Relaxed structures from a DFT study of these cases:
- an O vacancy near the interface of amorphous HfO2 on amorphous InGaZnO4
- an O vacancy with added S near the interface of amorphous HfO2 on amorphous InGaZnO4

They can include metastable forms and reference structures, such as a clean host or a free molecule. Learned potentials proposed many of the starting structures, and made any amorphous part.

A periodic cell (Ga20Hf40In20O159SZn20), relaxed in HSE06:
260
Lattice="11 0 0 0 11 0 0 0 26.3517" pbc="T T T"
O 7.877 1.075 0.071
O 6.054 8.413 0.119
In 1.728 9.319 0.236
O 4.371 5.726 0.434
O 5.204 0.082 0.464
Ga 0.855 4.354 0.7
O 3.435 8.279 0.668
In 9.541 2.149 0.901
O 10.376 5.605 0.857
Zn 5.258 2.022 1.006
O 0.206 7.964 1.123
O 7.659 9.789 1.526
Zn 6.975 7.476 1.585
O 7.184 5.409 1.699
In 4.858 9.558 1.805
O 0.741 10.29 1.841
In 1.872 1.041 1.884
O 1.848 5.392 1.947
In 9.701 9.535 1.862
O 0.776 2.855 1.968
Zn 7.288 0.592 2.095
O 3.644 2.145 2.158
Ga 9.005 5.504 2.199
In 3.649 6.615 2.199
O 8.78 7.439 2.3
O 6.605 2.393 2.408
Ga 0.66 6.772 2.468
O 9.236 3.66 2.608
O 9.264 0.872 2.667
Zn 2.929 3.778 2.812
O 5.37 7.745 2.777
O 3.206 10.458 2.761
Zn 6.238 4.197 2.96
O 1.989 7.827 3.125
O 4.505 4.861 3.422
O 5.846 10.817 3.396
Ga 1.656 9.63 3.531
O 10.466 5.915 3.612
Zn 4.243 0.937 3.662
In 0.095 3.831 3.768
Zn 8.196 2.45 3.879
O 10.298 9.264 3.912
O 1.203 0.615 4.069
O 1.987 4.007 4.511
O 7.668 5.956 4.549
In 9.12 7.568 4.507
In 10.186 0.325 4.59
In 5.833 7.158 4.743
Ga 6.82 10.336 4.845
O 3.737 6.85 4.885
O 6.783 3.295 5.026
O 7.296 8.619 4.989
O 10.149 2.618 5.14
O 8.163 0.615 5.237
O 3.774 1.689 5.361
In 3.65 4.834 5.42
O 2.168 9.497 5.354
Ga 7.268 4.81 5.949
In 2.042 0.598 6.034
Zn 5.476 2.114 6.015
Ga 3.026 8.042 6.039
O 5.966 0.009 6.344
O 5.659 5.646 6.348
O 9.887 7.462 6.459
O 10.95 10.664 6.478
O 4.723 8.45 6.786
Zn 0.365 8.75 6.753
Ga 10.617 2.997 6.886
Ga 7.733 0.865 7.088
O 1.79 7.41 7.2
O 0.104 4.705 7.331
O 3.286 4.454 7.394
O 8.391 4.83 7.4
O 0.995 1.869 7.481
Ga 4.823 10.134 7.502
Ga 9.814 6.023 7.551
O 9.226 2.062 7.737
O 6.513 2.175 7.657
O 3.098 10.743 7.704
Zn 5.494 6.96 7.82
Zn 1.764 5.613 7.944
O 8.441 10.474 8.063
In 10.386 0.299 8.425
O 0.628 9.482 8.829
Ga 4.397 4.413 8.882
Zn 2.045 2.215 9.002
In 7.91 3.309 8.964
O 6.945 7.303 9.012
O 5.642 10.481 9.087
Zn 5.52 1.469 9.333
O 4.419 6.265 9.29
O 10.203 6.654 9.299
In 7.546 9.168 9.349
Ga 2.377 10.025 9.282
O 3.912 2.698 9.422
O 6.178 4.396 9.445
O 2.017 5.744 9.874
O 3.7 8.972 9.991
Ga 10.933 8.267 10.058
O 7.289 1.735 10.244
O 2.154 0.516 10.28
O 10.064 0.786 10.394
Ga 3.143 7.202 10.441
O 9.116 3.927 10.562
O 1.268 2.842 10.692
In 6.238 6.133 10.664
O 9.341 8.971 10.65
Ga 9.593 5.682 10.769
O 1.433 8.015 11.103
Ga 4.981 10.123 11.066
Ga 1.494 4.568 11.185
O 6.812 9.662 11.25
In 8.329 0.284 11.382
O 4.968 1.024 11.356
Zn 0.616 0.598 11.542
In 3.2 2.096 11.509
O 8.165 6.467 11.571
Zn 6.338 2.391 11.845
O 4.478 6.895 11.84
O 3.182 4.213 11.909
O 10.969 5.276 11.927
In 9.593 3.138 12.467
In 8.682 8.376 12.618
S 6.042 4.42 12.709
O 4.358 9.634 12.744
O 0.496 10.045 12.686
O 7.873 1.848 12.946
Ga 3.777 5.556 12.949
Ga 1.129 8.365 12.967
O 10.783 1.636 13.173
O 2.682 1.183 13.293
O 8.489 10.388 13.259
O 2.171 6.667 13.436
O 10.5 7.503 13.382
Zn 5.498 8.31 13.433
O 1.185 3.952 13.719
Zn 7.732 5.765 13.715
O 7.182 7.599 13.76
O 9.379 4.583 13.965
Zn 10.317 10.753 14.01
Hf 0.251 5.686 14.114
Zn 3.26 10.446 14.078
Hf 1.407 2.18 14.469
Hf 7.496 0.876 14.784
O 4.2 5.569 14.76
O 1.895 8.834 14.751
O 5.674 2.267 15.17
O 4.751 8.248 15.298
Hf 3.017 7.222 15.385
O 0.64 0.305 15.531
Hf 5.548 4.24 15.46
O 7.279 5.121 15.611
O 8.509 2.35 15.729
O 8.951 10.846 15.663
O 1.62 5.757 15.833
O 6.055 10.82 15.771
O 2.901 2.661 15.877
O 10.163 6.001 15.877
O 0.149 2.784 16.014
O 3.302 10.771 16.011
Hf 9.139 4.281 16.19
Hf 4.494 1.268 16.558
Hf 10.046 1.173 16.675
Hf 1.325 9.769 16.737
Hf 5.845 9.031 16.803
O 7.526 8.062 16.955
O 10.797 8.283 17.128
O 2.414 7.925 17.203
O 5.345 4.321 17.388
Hf 0.528 6.41 17.428
Hf 1.741 3.362 17.497
O 10.836 4.365 17.66
O 8.266 4.662 17.947
O 5.073 7.416 17.908
O 10.521 10.619 17.919
O 5.827 1.483 18.074
Hf 6.731 6.137 18.224
Hf 9.049 8.802 18.156
O 3.447 2.294 18.293
O 9.305 1.997 18.362
O 2.286 10.322 18.354
O 2.058 5.182 18.539
O 5.107 9.93 18.54
O 7.959 10.428 18.616
O 1.006 2.002 18.687
Hf 3.531 8.545 19.051
Hf 5.198 3.221 19.186
O 8.105 7.233 19.231
Hf 9.807 3.804 19.325
O 10.565 6.167 19.331
Hf 9.652 0.44 19.707
Hf 2.541 0.871 19.715
O 5.815 5.321 19.744
O 1.656 7.816 19.728
Hf 6.301 0.269 19.776
O 9.966 8.964 20.007
O 6.826 2.53 20.196
O 4.545 1.294 20.397
Hf 1.361 5.808 20.368
O 8.599 4.809 20.528
O 2.985 9.953 20.636
O 0.508 0.199 20.652
O 0.402 4.068 20.722
O 4.254 7.619 20.68
O 9.679 2.238 20.799
O 4.152 3.844 20.811
Hf 9.246 6.713 20.927
O 8.085 0.202 20.974
Hf 0.775 9.147 21.074
O 2.263 2.031 21.411
O 5.977 9.931 21.461
Hf 4.658 5.734 21.615
Hf 7.532 3.57 21.764
O 0.15 7.044 21.764
Hf 0.374 2.276 21.892
O 7.905 7.842 21.891
O 2.531 5.94 21.982
Hf 4.12 2.349 22.339
O 6.498 5.222 22.305
Hf 4.175 9.236 22.271
Hf 7.883 9.79 22.422
O 2.074 8.696 22.619
O 10.062 9.569 22.592
O 4.024 0.238 22.856
O 6.157 2.451 22.897
O 8.938 5.63 22.857
O 5.08 7.396 23.104
O 4.137 4.302 23.223
O 8.705 2.909 23.278
O 0.585 0.841 23.464
O 0.4 3.42 23.537
Hf 1.53 6.965 23.452
Hf 7.242 6.732 23.573
O 8.506 0.122 24.039
O 7.238 8.775 24.133
O 3.257 2.129 24.313
Hf 9.673 4.439 24.365
Hf 10.391 10.432 24.392
O 3.966 9.277 24.512
O 6.118 0.328 24.573
Hf 7.306 2.01 24.589
O 0.091 6.035 24.594
O 2.952 6.35 24.703
Hf 4.122 0.25 24.877
O 5.89 5.857 24.9
O 0.612 8.644 24.898
Hf 1.192 2.074 25.006
Hf 3.984 4.365 25.184
O 8.498 6.362 25.249
Hf 4.579 7.43 25.321
O 8.217 3.626 25.611
O 5.552 3.087 25.75
Hf 7.266 10.043 25.798
O 10.796 0.813 25.937
O 10.721 3.336 25.929
Hf 10.156 7.29 25.86
O 9.301 9.256 25.903
O 2.238 3.709 25.997
O 2.371 0.378 26.108
Zn 6.809 4.809 26.26

A periodic cell (Ga20Hf40In20O160Zn20), relaxed in r2SCAN:
260
Lattice="11 0 0 0 11 0 0 0 26.3517" pbc="T T T"
O 7.939 1.054 0.046
O 6.084 8.356 0.089
In 1.742 9.264 0.263
O 4.395 5.663 0.386
O 5.215 0.053 0.454
Ga 0.798 4.298 0.703
O 10.249 5.492 0.712
O 3.463 8.224 0.655
Zn 5.24 2.006 1.045
In 9.612 2.038 0.983
O 0.224 7.843 1.152
O 7.624 9.775 1.511
Zn 6.938 7.469 1.627
O 7.144 5.394 1.728
In 4.837 9.568 1.842
O 0.688 2.764 1.939
O 1.776 5.34 1.941
In 9.685 9.492 1.907
O 0.766 10.204 1.864
In 1.875 0.981 1.963
Zn 7.292 0.593 2.094
Ga 8.989 5.461 2.14
O 3.632 2.121 2.198
In 3.66 6.518 2.167
O 8.736 7.409 2.332
O 6.636 2.405 2.379
O 9.195 3.61 2.618
Ga 0.694 6.759 2.584
O 9.297 0.719 2.653
O 5.31 7.742 2.798
Zn 2.914 3.758 2.869
O 3.207 10.417 2.875
Zn 6.186 4.176 3.038
O 2.079 7.743 3.227
O 4.447 4.857 3.416
O 5.819 10.886 3.383
O 10.397 5.881 3.593
Ga 1.628 9.561 3.623
Zn 4.219 0.972 3.763
In 0.039 3.788 3.774
Zn 8.149 2.474 3.949
O 10.374 9.199 3.938
O 1.226 0.576 4.105
O 1.914 3.962 4.527
In 9.051 7.55 4.542
In 10.184 0.306 4.616
In 5.715 7.316 4.802
Ga 6.803 10.433 4.842
O 7.406 6.043 4.854
O 7.294 8.719 4.916
O 6.725 3.305 5.037
O 8.146 0.707 5.226
O 10.132 2.591 5.181
O 3.787 6.551 5.27
O 3.723 1.878 5.423
O 2.071 9.368 5.465
In 3.592 4.46 5.63
In 2.009 0.615 6.116
Zn 5.469 2.122 6.138
Ga 7.107 4.746 6.136
Ga 2.942 7.9 6.152
O 5.903 0.082 6.324
O 9.893 7.519 6.456
O 10.955 10.742 6.503
O 4.722 8.453 6.688
Zn 0.353 8.803 6.796
Ga 10.643 3.05 6.911
O 5.449 4.951 7.001
Ga 7.805 0.966 7.098
O 0.064 4.773 7.359
O 8.358 4.856 7.481
O 1.777 7.424 7.464
Ga 4.816 10.126 7.474
O 1.01 1.927 7.605
Ga 9.753 6.088 7.554
O 3.02 4.211 7.693
Zn 5.37 6.899 7.7
O 9.243 2.148 7.78
O 6.554 2.193 7.757
O 3.1 10.736 7.753
Zn 1.692 5.604 8.121
O 8.481 10.584 8.093
In 10.441 0.442 8.485
O 6.995 7.255 8.643
Ga 4.66 4.323 8.78
O 0.539 9.591 8.835
Zn 2.274 2.675 8.858
In 7.936 3.387 9.035
O 5.715 10.321 9.052
O 4.385 6.202 9.249
In 7.487 9.132 9.177
O 10.216 6.775 9.28
Ga 2.323 9.985 9.301
Zn 5.654 1.255 9.496
O 4.173 2.587 9.465
O 6.249 4.409 9.923
O 3.62 8.755 9.858
O 2 5.499 10.118
Ga 10.778 8.429 10.069
O 7.236 1.935 10.43
Ga 3.039 7.012 10.406
O 10.163 0.988 10.466
O 9.331 3.964 10.522
In 6.19 6.44 10.522
O 2.294 0.254 10.578
O 9.137 9.2 10.606
Ga 9.563 5.763 10.689
O 1.64 2.785 10.75
O 1.361 8.034 10.952
Ga 4.709 9.747 11.064
O 6.192 8.583 11.194
O 8.118 6.598 11.319
O 5.123 0.478 11.405
In 8.402 0.508 11.377
Ga 1.286 4.429 11.416
In 3.516 1.816 11.497
Zn 0.7 0.821 11.633
Zn 6.432 3.171 11.836
O 4.246 6.469 11.937
O 10.848 5.49 12.035
In 8.097 8.404 12.361
O 4.628 3.423 12.477
In 9.425 3.37 12.579
Ga 1.751 8.765 12.641
O 3.637 9.234 12.688
O 0.518 10.107 12.656
O 7.398 4.585 12.92
Ga 3.75 4.959 12.941
O 7.937 1.956 12.977
O 0.058 2.112 13.138
O 8.229 10.404 13.144
O 2.04 4.186 13.163
Zn 5.066 7.848 13.289
O 2.784 1.123 13.396
O 1.775 7.055 13.473
O 9.816 7.935 13.726
O 6.867 7.776 13.867
Zn 10.16 9.994 13.934
Hf 10.919 6.277 13.996
O 9.942 4.486 14.244
Hf 1.641 2.413 14.333
Zn 3.202 10.468 14.266
O 7.104 4.67 14.36
Hf 7.726 0.935 14.725
O 4.056 5.529 14.697
O 1.841 9.064 14.943
Zn 8.141 7.548 15.182
O 4.579 8.132 15.214
O 6.011 2.334 15.29
Hf 2.774 7.282 15.352
O 9.395 10.98 15.413
Hf 5.28 4.192 15.589
O 1.091 0.531 15.749
O 8.795 2.402 15.719
O 3.413 2.781 15.652
O 1.16 5.962 15.679
Hf 8.675 4.422 15.802
O 9.52 6.353 15.821
O 6.421 10.857 15.82
O 0.77 2.999 16.13
O 3.899 10.575 16.074
Hf 4.812 1.269 16.57
Hf 10.401 1.371 16.59
Hf 5.541 9.213 16.611
O 6.888 5.094 16.74
Hf 1.226 9.764 16.827
O 7.421 8.272 16.866
O 2.464 8.014 17.219
O 10.701 8.246 17.169
Hf 0.03 6.234 17.318
Hf 2.296 3.38 17.436
O 9.904 4.493 17.449
O 4.51 4.154 17.461
O 10.544 10.69 17.818
O 5.007 7.559 17.898
O 6.04 1.6 18.104
O 3.527 1.927 18.194
Hf 9.009 8.911 18.169
O 1.721 5.155 18.317
Hf 6.555 6.42 18.252
O 9.518 1.98 18.352
O 2.275 10.365 18.373
O 5.123 10.048 18.502
O 7.989 10.544 18.638
O 1.136 2.388 18.793
Hf 3.497 8.645 19.045
O 8.188 7.233 19.124
Hf 5.229 3.206 19.235
Hf 10.256 3.652 19.31
O 10.605 6.111 19.332
O 5.8 5.274 19.624
Hf 9.694 0.444 19.705
Hf 6.376 0.308 19.811
Hf 2.587 0.873 19.755
O 1.665 7.899 19.777
O 9.977 9.15 19.942
O 6.876 2.54 20.238
O 8.681 4.626 20.182
Hf 1.426 5.902 20.303
O 4.605 1.348 20.407
O 0.583 0.226 20.606
O 4.28 7.592 20.609
O 3.081 10.008 20.651
O 9.793 2.245 20.82
O 4.074 3.858 20.756
O 0.546 4.136 20.855
Hf 9.262 6.481 20.891
O 8.144 0.234 21.023
Hf 0.744 9.192 21.118
O 6.045 9.884 21.426
O 2.329 1.99 21.489
Hf 4.669 5.728 21.587
Hf 7.743 3.55 21.745
O 0.132 7.003 21.705
O 8.035 7.753 21.841
O 2.563 5.967 21.947
Hf 0.456 2.281 21.99
O 6.557 5.202 22.152
Hf 4.225 9.239 22.272
Hf 4.196 2.354 22.36
Hf 7.96 9.723 22.391
O 2.101 8.694 22.601
O 10.146 9.531 22.57
O 8.962 5.34 22.661
O 4.112 0.237 22.852
O 6.265 2.49 22.877
O 5.111 7.347 23.046
O 4.189 4.299 23.195
O 8.867 2.773 23.294
Hf 1.553 6.945 23.434
O 0.629 0.793 23.485
Hf 7.239 6.676 23.508
O 0.525 3.407 23.604
O 8.545 0.029 24.023
O 7.229 8.729 24.064
O 3.309 2.126 24.322
Hf 9.699 4.397 24.402
Hf 10.422 10.381 24.424
O 0.119 5.997 24.543
O 4.03 9.251 24.482
O 6.158 0.32 24.571
Hf 7.381 1.983 24.568
O 2.969 6.325 24.671
Hf 4.165 0.229 24.893
O 5.934 5.833 24.865
O 0.639 8.591 24.898
O 8.582 6.349 25.03
Hf 1.232 1.999 25.061
Hf 3.954 4.306 25.171
Hf 4.617 7.391 25.304
O 8.124 3.693 25.504
O 5.514 3.061 25.775
Hf 10.186 7.247 25.837
Hf 7.278 10.001 25.784
O 10.68 3.219 25.91
O 9.303 9.185 25.897
O 10.847 0.694 25.96
O 2.212 3.676 26.014
O 2.417 0.343 26.113
Zn 6.691 4.737 26.322
